Relaxed structures from a DFT study of Al(N(CH3)2)Cl2 adsorbed on Al/Ir-terminated IrAl(110)

They can include metastable forms and reference structures, such as a clean host or a free molecule. Learned potentials proposed many of the starting structures, and made any amorphous part.

A slab (Al33C2Cl2H6Ir32N), relaxed in rev-vdW-DF2 with the first 32 atoms held:
76
Lattice="10.4141 0 0 -3.4714 9.8185 0 0 0 25" pbc="T T F"
Ir 0.868 1.227 6
Al 3.471 1.227 6
Ir 6.075 1.227 6
Al 8.678 1.227 6
Al 0 3.682 6
Ir 2.603 3.682 6
Al 5.207 3.682 6
Ir 7.81 3.682 6
Ir -0.868 6.136 6
Al 1.736 6.136 6
Ir 4.339 6.136 6
Al 6.943 6.136 6
Al -1.736 8.591 6
Ir 0.868 8.591 6
Al 3.471 8.591 6
Ir 6.075 8.591 6
Al 0 0 8.126
Ir 2.603 0 8.126
Al 5.207 0 8.126
Ir 7.81 0 8.126
Ir -0.868 2.455 8.126
Al 1.736 2.455 8.126
Ir 4.339 2.455 8.126
Al 6.943 2.455 8.126
Al -1.736 4.909 8.126
Ir 0.868 4.909 8.126
Al 3.471 4.909 8.126
Ir 6.075 4.909 8.126
Ir -2.603 7.364 8.126
Al 0 7.364 8.126
Ir 2.603 7.364 8.126
Al 5.207 7.364 8.126
Ir 0.883 1.21 10.195
Ir 6.053 1.243 10.217
Ir 2.621 3.666 10.216
Ir 7.811 3.687 10.197
Ir -0.871 6.132 10.199
Ir 4.349 6.135 10.186
Ir 0.852 8.599 10.201
Ir 6.077 8.588 10.195
Al 3.489 1.219 10.312
Al 8.679 1.227 10.259
Al -0.001 3.677 10.271
Al 5.215 3.683 10.293
Al 1.732 6.139 10.25
Al 6.947 6.14 10.262
Al -1.742 8.577 10.271
Al 3.459 8.606 10.281
Ir 7.833 0.011 12.273
Ir 9.537 2.438 12.268
Ir 0.896 4.908 12.262
Ir 6.103 4.94 12.274
Ir 2.601 7.351 12.251
Ir 7.809 7.351 12.278
Ir 2.619 0.011 12.353
Al 1.683 2.436 12.444
Ir 4.411 2.405 12.355
Al 3.496 4.931 12.432
Al 6.966 2.45 12.493
Al -1.704 4.9 12.521
Al 0.007 7.382 12.475
Al 5.207 7.383 12.505
Al 0.031 0.002 12.552
Al 1.817 9.727 12.948
Al 3.161 0.543 14.694
Cl 3.635 2.806 14.784
N 1.513 9.714 14.946
H 0.703 7.737 15.107
H 6.036 1.722 15.284
H 2.457 7.849 15.403
H 6.964 0.241 15.646
C 1.492 8.361 15.555
C 5.966 0.709 15.701
Cl 1.95 0.148 16.409
H 1.282 8.439 16.635
H 5.669 0.787 16.76

A slab (Al33C2Cl2H6Ir32N), relaxed in rev-vdW-DF2 with the first 32 atoms held:
76
Lattice="10.4141 0 0 -3.4714 9.8185 0 0 0 25" pbc="T T F"
Ir 0.868 1.227 6
Al 3.471 1.227 6
Ir 6.075 1.227 6
Al 8.678 1.227 6
Al 0 3.682 6
Ir 2.603 3.682 6
Al 5.207 3.682 6
Ir 7.81 3.682 6
Ir -0.868 6.136 6
Al 1.736 6.136 6
Ir 4.339 6.136 6
Al 6.943 6.136 6
Al -1.736 8.591 6
Ir 0.868 8.591 6
Al 3.471 8.591 6
Ir 6.075 8.591 6
Al 0 0 8.126
Ir 2.603 0 8.126
Al 5.207 0 8.126
Ir 7.81 0 8.126
Ir -0.868 2.455 8.126
Al 1.736 2.455 8.126
Ir 4.339 2.455 8.126
Al 6.943 2.455 8.126
Al -1.736 4.909 8.126
Ir 0.868 4.909 8.126
Al 3.471 4.909 8.126
Ir 6.075 4.909 8.126
Ir -2.603 7.364 8.126
Al 0 7.364 8.126
Ir 2.603 7.364 8.126
Al 5.207 7.364 8.126
Ir 0.868 1.226 10.204
Ir 6.054 1.241 10.194
Ir 2.619 3.673 10.202
Ir 7.813 3.681 10.196
Ir -0.863 6.131 10.192
Ir 4.341 6.137 10.212
Ir 0.868 8.59 10.195
Ir 6.076 8.588 10.194
Al 3.452 1.228 10.28
Al 8.671 1.225 10.262
Al 0.015 3.669 10.279
Al 5.206 3.696 10.279
Al 1.746 6.128 10.271
Al 6.949 6.141 10.263
Al -1.738 8.585 10.263
Al 3.471 8.6 10.264
Ir 7.807 0.008 12.266
Ir 9.541 2.433 12.272
Ir 4.328 2.456 12.329
Ir 0.902 4.883 12.264
Ir 6.104 4.926 12.263
Ir -2.592 7.355 12.272
Ir 2.615 7.378 12.266
Ir -0.875 9.799 12.262
Al 5.218 0.024 12.518
Al 6.92 2.438 12.518
Al -1.71 4.903 12.491
Al 0.011 7.344 12.488
Al 5.223 7.388 12.499
Al 6.935 9.807 12.489
Al 3.477 4.92 12.682
Al 1.697 2.436 12.919
Al 3.874 2.731 14.74
H 2.373 0.249 14.95
N 1.957 2.346 14.919
H 1.179 4.304 15.249
Cl 3.891 4.966 15.164
H 0.694 0.684 15.38
C 1.751 0.99 15.483
H 0.054 2.974 15.626
C 1.108 3.296 15.679
Cl 5.015 1.752 16.26
H 2.025 0.969 16.551
H 1.416 3.336 16.737

A slab (Al33C2Cl2H6Ir32N), relaxed in rev-vdW-DF2 with the first 32 atoms held:
76
Lattice="10.4141 0 0 -3.4714 9.8185 0 0 0 25" pbc="T T F"
Ir 0.868 1.227 6
Al 3.471 1.227 6
Ir 6.075 1.227 6
Al 8.678 1.227 6
Al 0 3.682 6
Ir 2.603 3.682 6
Al 5.207 3.682 6
Ir 7.81 3.682 6
Ir -0.868 6.136 6
Al 1.736 6.136 6
Ir 4.339 6.136 6
Al 6.943 6.136 6
Al -1.736 8.591 6
Ir 0.868 8.591 6
Al 3.471 8.591 6
Ir 6.075 8.591 6
Al 0 0 8.126
Ir 2.603 0 8.126
Al 5.207 0 8.126
Ir 7.81 0 8.126
Ir -0.868 2.455 8.126
Al 1.736 2.455 8.126
Ir 4.339 2.455 8.126
Al 6.943 2.455 8.126
Al -1.736 4.909 8.126
Ir 0.868 4.909 8.126
Al 3.471 4.909 8.126
Ir 6.075 4.909 8.126
Ir -2.603 7.364 8.126
Al 0 7.364 8.126
Ir 2.603 7.364 8.126
Al 5.207 7.364 8.126
Ir 0.883 1.209 10.194
Al 8.682 1.233 10.249
Ir 6.037 1.251 10.23
Ir 2.638 3.659 10.216
Ir 7.805 3.687 10.194
Ir -0.87 6.136 10.196
Al 1.731 6.133 10.245
Ir 4.349 6.132 10.187
Ir 0.856 8.602 10.214
Ir 6.078 8.589 10.193
Al 3.481 1.228 10.332
Al -0.001 3.678 10.271
Al 5.213 3.683 10.324
Al 6.947 6.142 10.262
Al -1.741 8.581 10.278
Al 3.469 8.6 10.272
Ir 2.607 7.318 12.243
Ir 7.848 0.029 12.253
Ir 9.529 2.44 12.267
Ir 0.884 4.919 12.259
Ir 6.117 4.958 12.291
Ir 7.804 7.355 12.279
Ir 2.62 0.016 12.369
Al 1.673 2.441 12.414
Al 3.504 4.915 12.442
Ir 4.348 2.447 12.478
Al 6.951 2.479 12.47
Al -1.701 4.902 12.537
Al -0.017 7.369 12.512
Al 5.205 7.394 12.51
Al 0.035 0.003 12.569
Al 1.8 9.746 12.595
Al 3.319 0.621 14.665
N 4.074 2.428 14.699
H 2.087 3.243 14.85
H 6.128 1.979 15.1
H 3.402 4.433 15.066
Cl 1.755 9.286 15.096
C 3.098 3.387 15.264
H 5.681 3.709 15.252
C 5.344 2.673 15.426
Cl 2.009 0.377 16.341
H 3.032 3.247 16.357
H 5.186 2.524 16.509

A slab (Al33C2Cl2H6Ir32N), relaxed in rev-vdW-DF2 with the first 32 atoms held:
76
Lattice="10.4141 0 0 -3.4714 9.8185 0 0 0 25" pbc="T T F"
Ir 0.868 1.227 6
Al 3.471 1.227 6
Ir 6.075 1.227 6
Al 8.678 1.227 6
Al 0 3.682 6
Ir 2.603 3.682 6
Al 5.207 3.682 6
Ir 7.81 3.682 6
Ir -0.868 6.136 6
Al 1.736 6.136 6
Ir 4.339 6.136 6
Al 6.943 6.136 6
Al -1.736 8.591 6
Ir 0.868 8.591 6
Al 3.471 8.591 6
Ir 6.075 8.591 6
Al 0 0 8.126
Ir 2.603 0 8.126
Al 5.207 0 8.126
Ir 7.81 0 8.126
Ir -0.868 2.455 8.126
Al 1.736 2.455 8.126
Ir 4.339 2.455 8.126
Al 6.943 2.455 8.126
Al -1.736 4.909 8.126
Ir 0.868 4.909 8.126
Al 3.471 4.909 8.126
Ir 6.075 4.909 8.126
Ir -2.603 7.364 8.126
Al 0 7.364 8.126
Ir 2.603 7.364 8.126
Al 5.207 7.364 8.126
Ir 0.889 1.22 10.224
Ir 6.065 1.231 10.195
Ir 2.604 3.678 10.199
Ir 7.809 3.68 10.192
Ir -0.886 6.145 10.184
Ir 4.336 6.137 10.198
Ir 0.854 8.606 10.219
Ir 6.079 8.585 10.187
Al 3.471 1.232 10.312
Al 8.681 1.232 10.28
Al -0.012 3.694 10.277
Al 5.207 3.683 10.269
Al 1.732 6.134 10.27
Al 6.933 6.104 10.261
Al -1.732 8.605 10.271
Al 3.476 8.596 10.262
Ir 7.795 0.009 12.271
Ir -0.883 2.505 12.289
Ir 4.355 2.492 12.292
Ir 0.842 4.913 12.271
Ir 6.082 4.9 12.277
Ir 2.6 7.392 12.267
Ir 7.772 7.358 12.274
Ir 2.528 0.003 12.361
Al -0.012 7.317 12.41
Al 5.213 0.037 12.461
Al 10.345 0.005 12.5
Al 1.737 2.479 12.507
Al 6.968 2.482 12.519
Al 3.462 4.94 12.509
Al 5.201 7.382 12.523
Al -1.707 4.963 13.022
Al -2.313 7.287 14.675
Cl -0.585 8.861 14.854
N -1.74 5.435 15.006
H 6.655 4.776 15.221
H 0.349 5.822 15.206
H 7.891 3.58 15.706
H -0.164 4.203 15.744
C 7.631 4.653 15.718
C -0.451 5.268 15.72
Cl 6.725 7.898 16.196
H 7.537 4.987 16.764
H -0.533 5.635 16.757
